Relaxed point defects in ZnC2O4 (P21/c)

Each is one defect in a periodic cell, named by the atoms that it adds and removes. Nearby atoms may have rearranged, and its site needn't be the most stable one. Unless it was free, the lattice is the bulk crystal's, which may come from another functional.

C in place of one Zn atom (C25O48Zn11, charge +2), loosely relaxed in r2SCAN:
84
Lattice="0 10.2353 0 -7.5971 5.1176 -5.3662 -0.7972 0 10.65" pbc="T T T"
O -6.674 4.573 -4.676
O -7.408 6.67 -3.952
O -7.484 11.669 -3.623
O -5.215 6.562 -3.441
C -6.317 7.08 -3.284
O -5.261 11.584 -3.307
C -6.404 12.085 -3.117
Zn -3.731 7.65 -2.503
C -6.487 8.232 -2.283
C -6.479 13.313 -2.178
O -7.637 8.694 -2.067
O -7.613 13.775 -1.922
O -5.417 8.631 -1.769
O -5.377 3.535 -1.738
O -3.74 6.131 -0.983
O -6.835 6.146 -0.896
O -2.887 11.413 -0.888
O -6.726 11.27 -0.751
O -1.513 6.167 -0.744
C -7.887 10.83 -0.566
O -0.728 0.75 -0.489
C -2.645 5.691 -0.501
C -2.104 10.733 -0.291
Zn -5.353 5.089 -0.052
Zn -0.016 5.123 0.036
Zn -5.305 10.299 0.245
C -2.725 4.487 0.466
O -3.734 9.275 0.625
C -2.498 9.562 0.595
O -3.87 4.019 0.708
O -1.639 4.055 0.949
O -6.953 9.193 0.862
O -6.95 14.312 0.852
O -1.572 9 1.186
O -5.311 6.653 1.639
O -5.241 11.807 1.692
O -3.091 6.524 1.969
O -3.03 11.808 2.034
C -4.216 7.05 2.144
C -4.178 12.269 2.224
Zn -6.925 7.842 2.377
Zn -6.905 12.797 2.488
Zn -1.545 7.605 2.679
Zn -1.684 2.665 2.95
C -4.292 8.263 3.098
C -4.339 3.252 3.174
O -5.435 8.753 3.308
O -5.487 3.704 3.353
O -3.214 8.654 3.624
O -3.272 3.714 3.707
O -1.476 1.049 4.329
O -1.363 6.164 4.289
O -6.817 11.24 4.366
O -4.735 6.19 4.62
O -4.586 11.282 4.579
O -6.989 6.416 4.693
C -0.378 0.59 4.771
C -5.726 10.8 4.825
C -5.835 5.796 4.951
Zn -2.989 5.286 5.203
Zn -3.113 10.179 5.307
C -8.016 5.825 5.541
C -0.441 4.509 5.721
C -0.447 9.625 5.741
C -6.134 4.59 5.773
C -5.783 9.573 5.772
O -1.582 4.026 5.906
O -6.928 9.082 6.002
O -1.581 9.145 5.978
O -5.302 3.836 6.206
O -4.7 9.13 6.242
O -3.024 6.588 6.925
O -3.01 11.729 6.984
O -0.788 6.519 7.127
O -0.775 1.484 7.224
C -1.923 1.949 7.446
C -1.913 7.003 7.402
Zn -4.598 12.751 7.937
C -2 3.194 8.363
C -1.913 8.207 8.385
O -3.147 3.684 8.551
O -3.025 8.733 8.691
O -0.804 8.599 8.803
O -0.92 3.629 8.85

C in place of one Zn atom (C25O48Zn11, charge -2), loosely relaxed in r2SCAN:
84
Lattice="0 10.2353 0 -7.5971 5.1176 -5.3662 -0.7972 0 10.65" pbc="T T T"
Zn -7.566 10.326 -5.276
O -7.527 11.766 -3.649
O -7.529 6.742 -3.417
O -5.305 11.682 -3.392
O -5.292 6.656 -3.301
C -6.42 12.225 -3.212
C -6.42 7.178 -3.06
Zn -3.79 12.728 -2.606
C -6.501 13.475 -2.318
C -6.434 8.459 -2.22
O -7.649 13.95 -2.096
O -7.574 8.956 -2.001
O -5.425 3.68 -1.823
O -5.337 8.916 -1.801
O -3.676 6.181 -0.982
O -3.897 11.498 -0.94
O -1.448 6.209 -0.758
O -6.797 6.298 -0.675
O -6.893 11.434 -0.683
C -2.588 5.742 -0.51
C -7.927 5.786 -0.486
O -1.589 11.047 -0.518
C -2.935 10.735 -0.445
Zn -5.297 5.159 -0.05
Zn -5.392 10.336 0.043
C -0.838 10.128 0.157
C -3.036 9.624 0.278
C -7.975 14.72 0.332
C -2.666 4.538 0.448
O -3.805 4.057 0.668
O -4.105 8.986 0.688
O -1.758 9.239 0.655
O -6.884 14.269 0.779
O -1.582 4.12 0.947
O -6.956 9.213 0.866
O -5.21 6.585 1.724
O -5.205 11.744 1.764
O -2.975 6.645 1.898
C -4.13 7.094 2.146
O -2.976 11.705 2.08
C -4.109 12.2 2.23
Zn -6.819 12.763 2.626
Zn -1.482 2.629 2.73
Zn -1.521 7.62 2.806
Zn -6.81 7.436 2.894
C -4.195 3.229 3.086
C -4.225 8.316 3.062
O -5.333 3.713 3.273
O -5.373 8.746 3.351
O -3.134 8.777 3.536
O -3.11 3.681 3.565
O -6.754 11.309 4.348
O -6.722 6.097 4.364
O -1.504 6.177 4.387
O -1.429 1.13 4.453
O -4.525 11.362 4.607
O -4.523 6.172 4.68
C -5.663 10.873 4.819
C -5.674 5.655 4.872
C -0.404 5.765 4.875
Zn -3.031 10.23 5.295
Zn -3.099 5.057 5.421
C -5.738 9.638 5.729
C -5.745 4.382 5.779
C -0.449 4.505 5.771
O -1.51 9.074 5.854
O -6.798 14.011 5.907
O -1.571 3.963 5.972
O -6.878 9.164 5.964
O -4.647 9.189 6.182
O -4.613 4.036 6.327
O -2.952 6.496 7.036
O -2.942 11.675 7.062
O -0.712 1.404 7.292
O -0.714 6.437 7.259
C -1.851 1.868 7.54
C -1.848 6.947 7.457
Zn -4.563 7.718 7.969
C -1.876 8.253 8.237
O -3.003 8.786 8.417
C -1.906 3.08 8.498
O -0.776 8.714 8.606
O -3.043 3.564 8.733
O -0.819 3.512 8.97

C in place of one Zn atom (C25O48Zn11, charge +1, atomic moments summing to 0.7 μB), loosely relaxed in r2SCAN:
84
Lattice="0 10.2353 0 -7.5971 5.1176 -5.3662 -0.7972 0 10.65" pbc="T T T"
O -6.664 4.6 -4.663
O -7.388 6.697 -3.829
O -7.507 11.669 -3.603
O -5.194 6.617 -3.325
O -5.283 11.62 -3.301
C -6.307 7.114 -3.187
C -6.428 12.109 -3.112
Zn -3.714 7.688 -2.509
C -6.486 8.289 -2.221
C -6.512 13.35 -2.188
O -7.644 8.736 -2.023
O -7.65 13.787 -1.912
O -5.413 3.597 -1.772
O -5.423 8.718 -1.7
O -3.728 6.158 -0.943
O -2.879 11.38 -0.886
O -6.834 6.177 -0.849
O -1.502 6.184 -0.709
O -6.765 11.267 -0.735
C -2.636 5.704 -0.477
C -7.928 10.831 -0.547
O -0.738 0.814 -0.405
C -2.087 10.721 -0.267
Zn -5.349 5.092 -0.046
Zn -0.01 5.129 0.048
Zn -5.314 10.198 0.127
C -2.716 4.474 0.453
O -3.719 9.226 0.598
C -2.484 9.527 0.586
O -3.857 3.99 0.666
O -6.951 14.3 0.836
O -1.63 4.038 0.936
O -7.008 9.168 0.869
O -1.568 8.952 1.182
O -5.333 6.642 1.646
O -5.199 11.71 1.642
O -3.118 6.497 1.992
O -2.98 11.72 1.985
C -4.242 7.027 2.168
C -4.134 12.178 2.16
Zn -6.948 7.812 2.421
Zn -6.874 12.748 2.505
Zn -1.573 7.591 2.696
Zn -1.629 2.63 2.844
C -4.284 3.183 3.074
C -4.315 8.245 3.113
O -5.423 3.656 3.218
O -5.455 8.746 3.314
O -3.221 3.651 3.611
O -3.234 8.649 3.625
O -1.47 1.055 4.328
O -1.403 6.167 4.311
O -6.809 11.243 4.348
O -4.578 11.275 4.547
O -4.702 6.204 4.593
C -0.377 0.602 4.786
O -7.003 6.444 4.77
C -5.717 10.808 4.812
C -5.817 5.744 4.953
Zn -3.082 5.228 5.149
Zn -3.104 10.194 5.301
C -7.967 5.817 5.572
C -0.492 4.507 5.737
C -6.08 4.605 5.695
C -0.446 9.624 5.737
C -5.778 9.608 5.791
O -1.641 4.041 5.92
O -6.921 9.131 6.041
O -1.583 9.146 5.972
O -5.24 3.784 6.115
O -4.693 9.175 6.266
O -3.01 6.588 6.97
O -3.039 11.772 6.956
O -0.771 6.509 7.148
O -0.812 1.479 7.246
C -1.957 1.965 7.45
C -1.898 7.001 7.423
Zn -4.649 2.687 7.753
C -2.029 3.204 8.373
C -1.882 8.217 8.385
O -3.169 3.705 8.559
O -2.994 8.745 8.69
O -0.772 8.614 8.79
O -0.946 3.63 8.864

C in place of one Zn atom (C25O48Zn11, charge -1, atomic moments summing to 0.7 μB), loosely relaxed in r2SCAN:
84
Lattice="0 10.2353 0 -7.5971 5.1176 -5.3662 -0.7972 0 10.65" pbc="T T T"
Zn -7.578 10.279 -5.295
O -7.519 11.732 -3.622
O -7.565 6.74 -3.408
O -5.287 11.705 -3.394
O -5.326 6.641 -3.32
C -6.419 12.209 -3.197
C -6.447 7.163 -3.053
C -6.505 13.462 -2.302
C -6.457 8.423 -2.174
O -7.657 13.915 -2.064
O -7.591 8.924 -1.945
O -5.426 3.688 -1.83
O -5.357 8.859 -1.728
O -3.69 6.161 -0.976
O -3.833 11.455 -1.011
O -1.462 6.196 -0.739
O -6.807 6.266 -0.676
O -6.874 11.397 -0.673
O -1.537 11.163 -0.62
C -2.602 5.725 -0.5
C -7.94 5.763 -0.479
C -2.854 10.834 -0.515
Zn -5.31 5.119 -0.07
Zn -5.404 10.272 0.037
C -0.732 10.28 0.08
C -2.905 9.699 0.298
C -7.997 14.717 0.374
C -2.68 4.515 0.454
O -1.635 9.382 0.649
O -3.82 4.032 0.673
O -3.938 9.097 0.693
O -6.906 14.263 0.821
O -6.942 9.185 0.913
O -1.596 4.094 0.951
O -5.19 6.595 1.7
O -5.218 11.73 1.709
O -2.958 6.616 1.913
O -2.988 11.695 1.996
C -4.114 7.054 2.169
C -4.126 12.175 2.187
Zn -6.853 12.774 2.638
Zn -1.509 2.615 2.766
Zn -6.813 7.49 2.828
Zn -1.506 7.534 2.893
C -4.21 3.18 3.087
C -4.203 8.27 3.113
O -5.346 3.666 3.283
O -5.342 8.746 3.339
O -3.126 3.622 3.576
O -3.113 8.717 3.584
O -6.709 6.128 4.283
O -6.762 11.28 4.341
O -1.44 1.103 4.448
O -1.489 6.14 4.42
O -4.514 6.174 4.634
O -4.533 11.331 4.588
C -5.677 5.679 4.811
C -5.673 10.849 4.815
C -0.384 5.733 4.904
Zn -3.036 10.252 5.338
Zn -3.092 5.067 5.401
C -5.773 4.424 5.733
C -0.435 4.486 5.809
C -5.744 9.631 5.754
O -1.536 9.092 5.927
O -6.819 14.056 5.891
O -1.564 3.966 6.009
O -6.882 9.158 5.997
O -4.653 9.189 6.218
O -4.631 4.078 6.284
O -2.974 6.52 7.022
O -2.956 11.724 7.029
O -0.728 1.428 7.276
O -0.739 6.478 7.255
C -1.859 1.911 7.509
C -1.878 6.969 7.466
Zn -4.596 2.672 7.82
Zn -4.582 7.674 7.929
C -1.923 8.238 8.314
C -1.921 3.117 8.472
O -3.062 8.743 8.534
O -3.061 3.595 8.71
O -0.831 8.693 8.711
O -0.836 3.538 8.96

C in place of one O atom (C25O47Zn12, charge +2), loosely relaxed in r2SCAN:
84
Lattice="0 10.2353 0 -7.5971 5.1176 -5.3662 -0.7972 0 10.65" pbc="T T T"
O -7.552 11.83 -3.596
O -5.165 6.581 -3.517
O -7.421 6.69 -3.523
O -5.329 11.778 -3.323
C -6.275 7.034 -3.127
C -6.462 12.277 -3.12
C -6.545 13.521 -2.202
C -6.189 8.056 -1.994
O -7.687 14.016 -2.01
O -5.25 8.861 -1.912
O -5.46 3.722 -1.71
C -7.258 7.909 -1.056
O -3.64 11.417 -0.965
O -3.761 6.095 -0.908
O -1.412 1.062 -0.753
O -1.53 6.2 -0.713
O -6.857 11.35 -0.713
O -7.115 6.542 -0.582
C -2.574 10.898 -0.511
C -2.652 5.698 -0.441
Zn -5.285 5.076 0.047
Zn -5.213 10.587 -0.02
Zn -0.035 5.218 0.104
O -7.078 8.774 0.088
C -2.744 9.676 0.417
C -2.672 4.51 0.56
O -3.908 9.267 0.66
O -3.789 3.991 0.788
O -6.939 14.448 0.805
O -1.672 9.174 0.874
O -1.566 4.139 1.08
O -5.305 6.607 1.655
O -5.157 11.789 1.718
O -3.068 6.645 1.898
O -2.914 11.776 1.966
C -4.221 7.088 2.112
C -4.054 12.23 2.203
Zn -1.584 7.818 2.541
Zn -1.41 2.68 2.738
Zn -6.782 12.651 2.799
Zn -6.918 7.468 2.861
C -4.33 8.315 3.034
C -4.177 3.201 3.153
O -5.48 8.773 3.256
O -5.333 3.645 3.375
O -3.246 8.768 3.52
O -3.1 3.675 3.631
O -6.862 6.071 4.331
O -1.695 1.056 4.434
O -1.494 6.28 4.357
O -6.832 11.308 4.41
O -4.65 6.254 4.566
O -4.6 11.296 4.602
C -5.747 5.7 4.813
C -0.427 5.783 4.791
C -0.627 0.717 4.931
C -5.736 10.846 4.858
Zn -3.176 10.045 5.233
Zn -3.155 5.233 5.301
C -0.594 4.432 5.476
C -5.778 4.502 5.774
C -5.832 9.62 5.782
C -0.479 9.679 5.76
O -1.646 4.035 5.933
O -1.571 9.101 5.984
O -6.904 14.239 6.018
O -6.963 9.179 6.069
O -4.722 9.127 6.173
O -4.675 4.108 6.255
O -2.887 6.593 6.942
O -3.028 11.776 7.04
O -0.795 1.486 7.223
O -0.66 6.524 7.24
C -1.938 1.96 7.502
C -1.798 7.006 7.454
Zn -4.457 7.719 7.697
Zn -4.606 2.658 7.934
C -1.893 8.211 8.411
C -1.977 3.173 8.463
O -3.025 8.712 8.607
O -3.1 3.683 8.709
O -0.868 3.585 8.912
O -0.809 8.632 8.921
Zn -0.827 10.034 10.52

C in place of one O atom (C25O47Zn12, charge -2), loosely relaxed in r2SCAN:
84
Lattice="0 10.2353 0 -7.5971 5.1176 -5.3662 -0.7972 0 10.65" pbc="T T T"
Zn -7.58 5.398 -5.042
O -7.503 11.683 -3.684
O -7.577 6.807 -3.562
O -5.269 11.701 -3.47
O -5.378 6.732 -3.315
C -6.424 12.104 -3.166
C -6.495 7.281 -3.064
Zn -3.84 7.765 -2.631
C -6.52 8.496 -2.166
C -6.526 13.273 -2.176
C -7.709 9.082 -1.906
O -7.671 13.728 -1.934
O -5.294 8.819 -1.715
O -5.439 13.749 -1.718
O -3.737 6.174 -1.016
O -3.654 11.364 -1.005
C -7.867 10.252 -0.937
O -6.807 11.141 -0.871
O -6.858 6.132 -0.759
O -1.504 6.215 -0.757
O -1.434 1.177 -0.722
C -2.648 5.741 -0.542
C -2.577 10.943 -0.492
Zn -5.293 10.202 -0.196
Zn -5.358 5.083 -0.106
Zn -0.008 5.125 0.025
C -2.727 4.525 0.383
C -7.998 9.448 0.374
C -2.646 9.758 0.493
O -3.868 4.063 0.654
O -3.789 9.286 0.736
O -1.639 4.069 0.819
O -6.952 14.249 0.895
O -6.919 9.092 0.958
O -1.562 9.342 0.975
O -5.247 6.651 1.656
O -5.216 11.795 1.69
O -3.015 6.61 1.847
O -2.99 11.9 1.997
C -4.149 7.074 2.122
C -4.171 12.285 2.203
Zn -6.902 12.729 2.527
Zn -6.865 7.75 2.558
Zn -1.567 2.859 2.784
Zn -1.51 7.316 2.965
C -4.201 8.253 3.111
C -4.355 3.227 3.18
O -5.328 8.765 3.332
O -5.521 3.654 3.379
O -3.112 8.627 3.633
O -3.311 3.685 3.711
O -1.483 5.845 4.236
O -6.779 11.276 4.307
O -1.493 0.99 4.424
O -6.791 6.234 4.431
O -4.557 6.215 4.611
O -4.548 11.338 4.559
C -5.686 10.85 4.779
C -0.398 0.547 4.863
C -5.702 5.777 4.883
Zn -3.07 10.217 5.301
Zn -2.996 5.156 5.35
C -5.753 9.618 5.692
C -5.785 4.573 5.847
C -0.45 9.565 5.8
O -6.88 9.111 5.877
O -1.588 9.091 6.04
O -1.555 3.963 6.117
O -6.93 14.363 6.112
O -4.661 9.195 6.181
O -4.696 4.11 6.3
O -3.044 6.625 7.023
O -2.977 11.733 7.029
O -0.817 6.521 7.227
O -0.751 1.443 7.301
C -1.888 1.939 7.508
C -1.933 7.035 7.481
Zn -4.598 2.565 7.936
C -1.958 3.174 8.427
C -1.948 8.261 8.423
O -3.1 3.662 8.635
O -3.073 8.782 8.666
O -0.879 3.613 8.92
O -0.848 8.666 8.872

C in place of one O atom (C25O47Zn12, charge +3, atomic moments summing to 0.7 μB), loosely relaxed in r2SCAN:
84
Lattice="0 10.2353 0 -7.5971 5.1176 -5.3662 -0.7972 0 10.65" pbc="T T T"
O -7.542 11.839 -3.616
O -5.289 6.686 -3.424
O -7.508 6.923 -3.273
O -5.318 11.794 -3.34
C -6.454 12.283 -3.129
C -6.325 7.215 -2.953
C -6.553 13.514 -2.193
O -7.693 14.008 -1.995
O -5.378 9.187 -1.888
C -6.135 8.209 -1.818
O -5.466 3.707 -1.693
O -3.613 11.446 -0.973
O -3.796 6.112 -0.915
O -1.392 1.041 -0.741
O -1.553 6.231 -0.746
O -6.874 11.315 -0.705
C -6.832 7.872 -0.624
C -2.675 5.728 -0.472
C -2.565 10.884 -0.534
O -6.959 6.549 -0.371
Zn -5.181 10.62 -0.064
Zn -5.278 5.003 0.041
Zn -0.017 5.286 0.061
O -7.001 8.747 0.406
C -2.737 9.632 0.359
C -2.674 4.529 0.497
O -3.906 9.232 0.585
O -3.76 3.961 0.744
O -1.67 9.114 0.812
O -6.951 14.401 0.828
O -1.551 4.164 0.993
O -5.283 6.577 1.705
O -5.249 11.76 1.693
O -3.045 6.615 1.924
O -3.024 11.663 1.941
C -4.197 7.068 2.139
C -4.146 12.168 2.182
Zn -1.612 2.704 2.38
Zn -1.571 7.822 2.51
Zn -6.825 12.656 2.749
Zn -6.903 7.479 2.916
C -4.303 8.32 3.033
C -4.21 3.16 3.112
O -5.451 8.781 3.261
O -5.341 3.636 3.355
O -3.214 8.788 3.495
O -3.099 3.62 3.551
O -1.505 6.148 4.336
O -6.885 6.072 4.359
O -6.811 11.338 4.381
O -1.571 1.225 4.523
O -4.672 6.268 4.608
O -4.579 11.318 4.573
C -5.769 5.707 4.839
C -0.423 5.716 4.801
C -5.719 10.87 4.832
C -0.577 0.792 5.068
Zn -3.175 5.14 5.19
Zn -3.155 10.091 5.193
C -0.575 4.395 5.565
C -5.805 4.502 5.783
C -5.826 9.645 5.757
C -0.476 9.682 5.786
O -1.635 3.936 5.897
O -1.586 9.116 5.937
O -6.958 9.213 6.047
O -6.934 14.246 6.031
O -4.715 9.146 6.143
O -4.697 4.104 6.25
O -2.895 6.508 6.872
O -3.015 11.76 7.038
O -0.676 6.45 7.213
O -0.783 1.472 7.262
C -1.817 6.933 7.399
C -1.936 1.944 7.521
Zn -4.436 7.659 7.509
Zn -4.599 2.663 7.93
C -1.946 8.155 8.333
C -1.96 3.17 8.467
O -3.076 8.66 8.514
O -3.086 3.681 8.696
O -0.861 8.586 8.842
O -0.855 3.6 8.91
Zn -0.841 9.92 10.403

C in place of one O atom (C25O47Zn12, charge +1, atomic moments summing to 0.7 μB), loosely relaxed in r2SCAN:
84
Lattice="0 10.2353 0 -7.5971 5.1176 -5.3662 -0.7972 0 10.65" pbc="T T T"
O -7.542 11.826 -3.609
O -5.156 6.601 -3.531
O -7.415 6.669 -3.522
O -5.315 11.781 -3.35
C -6.271 7.034 -3.128
C -6.452 12.261 -3.121
C -6.537 13.494 -2.19
C -6.188 8.046 -1.997
O -5.265 8.893 -1.958
O -7.674 13.995 -1.992
O -5.451 3.698 -1.702
C -7.196 7.885 -1.026
O -3.644 11.396 -0.973
O -3.779 6.1 -0.898
O -6.839 11.294 -0.835
O -1.422 1.082 -0.71
O -1.547 6.218 -0.707
O -7.082 6.493 -0.585
C -2.583 10.898 -0.489
C -2.666 5.706 -0.44
Zn -5.26 10.474 -0.132
Zn -5.296 5.04 0.035
Zn -0.034 5.253 0.105
O -7.084 8.726 0.092
C -2.746 9.674 0.446
C -2.664 4.506 0.542
O -3.915 9.253 0.658
O -3.78 3.977 0.759
O -6.955 14.424 0.826
O -1.684 9.179 0.925
O -1.559 4.138 1.058
O -5.302 6.602 1.661
O -5.158 11.761 1.687
O -3.068 6.635 1.907
O -2.913 11.751 1.956
C -4.219 7.082 2.12
C -4.062 12.204 2.172
Zn -1.574 7.687 2.726
Zn -6.789 12.684 2.741
Zn -1.419 2.672 2.767
Zn -6.918 7.472 2.845
C -4.325 8.308 3.048
C -4.183 3.189 3.103
O -5.337 3.647 3.332
O -5.476 8.766 3.267
O -3.247 8.757 3.545
O -3.106 3.662 3.564
O -6.839 6.077 4.335
O -1.664 1.051 4.423
O -1.498 6.337 4.397
O -6.834 11.333 4.394
O -4.619 6.222 4.571
O -4.603 11.322 4.589
C -0.423 5.701 4.749
C -5.727 5.69 4.814
C -5.741 10.87 4.841
C -0.602 0.696 4.927
Zn -3.174 10.095 5.242
C -0.599 4.464 5.434
Zn -3.087 5.261 5.354
C -5.77 4.501 5.783
C -5.833 9.639 5.757
C -0.489 9.669 5.773
O -1.692 4.016 5.909
O -1.591 9.116 6.001
O -6.961 9.187 6.033
O -6.903 14.252 6.038
O -4.722 9.156 6.157
O -4.675 4.1 6.267
O -2.916 6.65 6.997
O -3.021 11.778 7.024
O -0.791 1.478 7.22
O -0.692 6.577 7.29
C -1.929 1.972 7.478
C -1.822 7.064 7.502
Zn -4.473 7.782 7.704
Zn -4.596 2.657 7.93
C -1.969 3.188 8.433
C -1.914 8.273 8.45
O -3.049 8.778 8.641
O -3.093 3.687 8.696
O -0.863 3.589 8.897
O -0.83 8.688 8.958
Zn -0.84 10.074 10.615

C in place of one O atom (C25O47Zn12, charge -1, atomic moments summing to 0.7 μB), loosely relaxed in r2SCAN:
84
Lattice="0 10.2353 0 -7.5971 5.1176 -5.3662 -0.7972 0 10.65" pbc="T T T"
Zn -7.584 5.354 -5.093
O -7.502 11.691 -3.669
O -7.567 6.821 -3.586
O -5.267 11.727 -3.474
O -5.36 6.737 -3.355
C -6.422 12.135 -3.177
C -6.476 7.267 -3.105
Zn -3.799 7.696 -2.647
C -6.519 13.309 -2.185
C -6.49 8.469 -2.149
C -7.719 9.056 -1.874
O -7.666 13.755 -1.932
O -5.334 8.765 -1.651
O -5.434 13.777 -1.72
O -3.741 6.159 -1.017
C -7.861 10.286 -1.004
O -3.667 11.345 -0.996
O -6.803 11.122 -0.883
O -6.855 6.169 -0.773
O -1.511 6.21 -0.773
O -1.442 1.157 -0.729
C -2.649 5.735 -0.535
C -2.585 10.924 -0.493
Zn -5.359 5.091 -0.079
Zn -5.292 10.291 -0.057
C -2.723 4.541 0.429
C -7.996 9.401 0.366
C -2.65 9.738 0.493
O -3.862 4.072 0.692
O -3.795 9.269 0.741
O -1.632 4.11 0.891
O -6.924 9.078 0.947
O -6.95 14.28 0.89
O -1.565 9.324 0.974
O -5.249 6.659 1.659
O -5.225 11.792 1.663
O -3.015 6.629 1.848
O -2.999 11.863 1.987
C -4.151 7.086 2.124
C -4.172 12.265 2.188
Zn -6.909 12.747 2.542
Zn -6.858 7.686 2.639
Zn -1.586 2.762 2.859
Zn -1.515 7.377 2.933
C -4.211 8.261 3.12
C -4.343 3.205 3.17
O -5.342 8.763 3.349
O -5.502 3.641 3.373
O -3.123 8.638 3.642
O -3.291 3.654 3.7
O -1.461 5.853 4.201
O -6.783 11.264 4.298
O -1.492 1.021 4.405
O -6.787 6.229 4.407
O -4.552 6.209 4.58
O -4.554 11.317 4.551
C -0.395 0.578 4.849
C -5.695 10.84 4.782
C -5.694 5.77 4.856
Zn -2.999 5.158 5.311
Zn -3.08 10.217 5.311
C -5.773 9.635 5.736
C -5.775 4.575 5.83
C -0.447 9.597 5.792
O -1.584 9.124 6.032
O -6.91 9.153 5.953
O -1.561 3.964 6.087
O -6.921 4.138 6.106
O -4.687 9.21 6.23
O -4.684 4.12 6.284
O -3.02 6.617 6.99
O -2.983 11.746 7.025
O -0.792 6.53 7.195
O -0.755 1.459 7.287
C -1.894 1.945 7.508
C -1.912 7.032 7.454
Zn -4.597 2.58 7.938
C -1.961 3.168 8.445
C -1.957 8.251 8.411
O -3.099 3.657 8.661
O -3.088 8.758 8.662
O -0.877 3.603 8.934
O -0.862 8.662 8.867
Zn -0.814 5.129 10.622

O in place of one Zn atom (C24O49Zn11, charge +2), loosely relaxed in r2SCAN:
84
Lattice="0 10.2353 0 -7.5971 5.1176 -5.3662 -0.7972 0 10.65" pbc="T T T"
Zn -7.584 10.237 -5.344
O -7.511 11.72 -3.607
O -7.506 6.749 -3.487
O -5.27 11.805 -3.476
O -5.273 6.677 -3.373
C -6.427 12.222 -3.193
C -6.405 7.17 -3.078
C -6.523 13.437 -2.246
C -6.448 8.369 -2.13
O -7.679 13.86 -1.98
O -7.591 8.836 -1.887
O -5.437 3.674 -1.801
O -5.357 8.805 -1.647
O -3.695 6.166 -0.972
O -3.743 11.39 -1.013
O -1.494 1.051 -0.659
O -6.806 6.221 -0.714
O -1.464 6.186 -0.738
O -6.861 11.32 -0.675
C -7.944 5.735 -0.497
C -2.608 5.724 -0.496
C -2.743 10.88 -0.539
Zn -5.316 5.113 -0.055
O -0.644 10.301 -0.001
Zn -5.422 10.19 0.06
C -2.763 9.688 0.339
C -8.009 14.724 0.417
C -2.687 4.512 0.468
O -3.831 4.038 0.695
O -3.791 9.124 0.688
O -1.543 9.38 0.706
O -6.918 14.272 0.87
O -1.602 4.081 0.955
O -6.964 9.149 0.974
O -5.198 6.621 1.67
O -5.193 11.702 1.66
O -2.963 6.601 1.921
O -2.961 11.711 1.89
C -4.109 12.16 2.141
C -4.118 7.046 2.167
Zn -6.853 7.644 2.648
Zn -6.841 12.712 2.577
Zn -1.481 2.581 2.726
Zn -1.502 7.465 2.943
C -4.211 3.121 3.103
C -4.206 8.238 3.138
O -5.355 3.579 3.34
O -5.352 8.709 3.368
O -3.127 3.566 3.598
O -3.121 8.679 3.615
O -6.79 6.228 4.246
O -6.756 11.231 4.303
O -1.439 1.065 4.407
O -1.485 6.081 4.427
O -4.525 11.275 4.542
O -4.556 6.17 4.583
C -5.747 5.803 4.734
C -5.669 10.813 4.796
C -0.379 5.681 4.916
Zn -3.089 5.051 5.319
Zn -3.043 10.236 5.338
C -5.86 4.497 5.765
C -0.456 4.458 5.849
C -5.746 9.639 5.799
O -1.594 3.969 6.049
O -1.554 9.125 6.003
O -6.962 14.275 5.959
O -6.888 9.189 6.065
O -4.718 4.139 6.225
O -4.657 9.212 6.287
O -2.999 6.569 6.996
O -2.982 11.764 7.017
O -0.764 6.499 7.212
O -0.751 1.471 7.265
C -1.886 1.96 7.486
C -1.898 6.993 7.454
Zn -4.614 2.738 7.772
Zn -4.56 7.7 7.97
C -1.959 3.169 8.442
C -1.906 8.212 8.379
O -3.111 3.627 8.686
O -3.036 8.731 8.671
O -0.795 8.611 8.771
O -0.883 3.592 8.942

O in place of one Zn atom (C24O49Zn11, charge -2), loosely relaxed in r2SCAN:
84
Lattice="0 10.2353 0 -7.5971 5.1176 -5.3662 -0.7972 0 10.65" pbc="T T T"
O -7.5 11.778 -3.679
O -7.508 6.51 -3.352
O -5.278 11.708 -3.4
O -5.264 6.568 -3.305
C -6.411 12.219 -3.202
C -6.42 7.024 -3.043
C -6.488 13.435 -2.257
C -6.478 8.313 -2.219
O -7.617 8.807 -2.018
O -7.629 13.899 -2.01
O -5.403 3.631 -1.762
O -5.39 8.774 -1.762
O -3.713 6.153 -0.913
O -3.976 11.229 -0.926
O -1.891 1.428 -0.717
O -1.487 6.207 -0.679
O -6.866 11.351 -0.718
O -6.813 6.23 -0.63
C -2.62 5.712 -0.456
C -2.845 10.855 -0.464
C -7.945 5.723 -0.449
Zn -5.314 5.108 0.016
Zn -5.415 10.157 -0.034
C -2.748 9.619 0.412
C -8.01 14.695 0.424
C -2.675 4.47 0.452
O -3.887 9.09 0.649
O -3.812 3.978 0.674
O -1.582 4.033 0.909
O -6.944 9.15 0.863
O -1.669 9.217 0.889
O -6.919 14.247 0.884
O -5.205 6.563 1.735
O -5.268 11.701 1.768
O -2.973 6.595 1.945
O -3.036 11.616 1.999
C -4.125 7.04 2.187
C -4.163 12.128 2.211
Zn -1.516 7.884 2.38
Zn -1.487 2.462 2.664
Zn -6.856 12.79 2.666
Zn -6.869 7.466 2.916
C -4.185 3.142 3.097
C -4.224 8.272 3.112
O -5.31 3.653 3.312
O -5.374 8.72 3.357
O -3.081 3.564 3.549
O -3.142 8.757 3.557
O -6.642 6.067 4.265
O -1.441 1.043 4.447
O -1.497 6.16 4.428
O -6.758 11.275 4.37
O -4.531 11.317 4.628
O -4.462 6.188 4.666
C -5.615 5.665 4.826
C -5.672 10.836 4.846
C -0.402 5.73 4.869
Zn -8.378 10.231 5.283
Zn -3.037 10.198 5.315
Zn -3.042 5.089 5.389
C -5.747 4.442 5.765
C -0.433 4.472 5.77
C -5.75 9.608 5.77
O -1.562 3.954 5.988
O -6.888 9.128 5.996
O -1.549 9.079 5.989
O -6.841 14.176 5.974
O -4.658 9.168 6.235
O -4.609 4.03 6.262
O -2.982 6.535 7.079
O -2.962 11.748 7.057
O -0.731 1.487 7.242
O -0.751 6.482 7.308
C -1.862 1.962 7.503
C -1.883 6.981 7.527
Zn -4.586 2.661 7.857
Zn -4.57 7.667 7.98
C -1.916 3.223 8.401
C -1.916 8.247 8.397
O -3.052 3.727 8.595
O -3.059 8.758 8.61
O -0.821 8.68 8.799
O -0.831 3.681 8.866
O -1.336 1.113 10.115
